Relaxed structures: Ag9In4 with Au on 7 of 36 Ag sites and Sn on 6 of 16 In sites

The cell and atoms relaxed within their starting symmetry. The learned potential PET-MAD chose the sites of any additives.

The crystal (Ag29Au7In10Sn6), relaxed in r2SCAN:
52
Lattice="10.0087 -0.0235 0.0068 -0.0236 10.0109 0.0064 0.0067 0.0063 9.9747" pbc="T T T"
Ag 9.976 6.426 0.042
Ag 6.425 9.976 0.01
In 3.274 2.895 0.289
In 6.615 7.045 0.408
Ag 1.043 1.035 1.017
Ag 8.939 8.94 1.042
Au 5.026 4.816 1.381
Ag 7.974 4.716 1.637
Ag 1.999 5.242 1.61
Ag 8.229 1.688 1.724
Ag 1.732 8.279 1.753
Ag 5.314 1.607 2.037
Au 4.791 8.593 2.114
Sn 0.287 3.266 2.901
In 9.648 6.754 2.9
Sn 2.918 0.379 3.333
Ag 6.686 6.691 3.324
Ag 3.338 3.31 3.353
In 7.122 9.629 3.352
Ag 10.006 -0.022 3.548
In 3.798 6.344 3.561
In 6.19 3.822 3.783
Ag 8.331 1.999 4.725
Ag 1.633 8.007 4.72
Ag 1.496 5.123 4.791
Ag 5.143 1.437 4.948
Ag 8.608 4.913 4.864
Ag 5.002 8.551 5.063
Au 8.528 7.904 5.243
Au 1.409 2.148 5.26
In 3.591 3.601 6.326
In 6.417 6.306 6.276
Ag 10 -0.009 6.434
Ag 3.42 6.556 6.52
Ag 6.651 3.383 6.644
Sn 2.937 9.74 6.739
Sn 7.059 0.265 6.755
In 9.618 3.362 7.096
Sn 0.337 6.663 7.052
Au 4.762 1.615 7.979
Ag 5.242 8.315 8.007
Ag 1.662 1.773 8.228
Ag 8.238 8.191 8.289
Au 2.044 4.755 8.459
Ag 4.998 5.036 8.475
Au 7.91 5.234 8.516
Ag 8.95 1.018 8.938
Ag 1.018 8.963 8.925
In 6.692 2.918 9.653
Sn 3.269 7.052 9.688
Ag 3.56 0.003 9.975
Ag 9.969 3.533 9.979
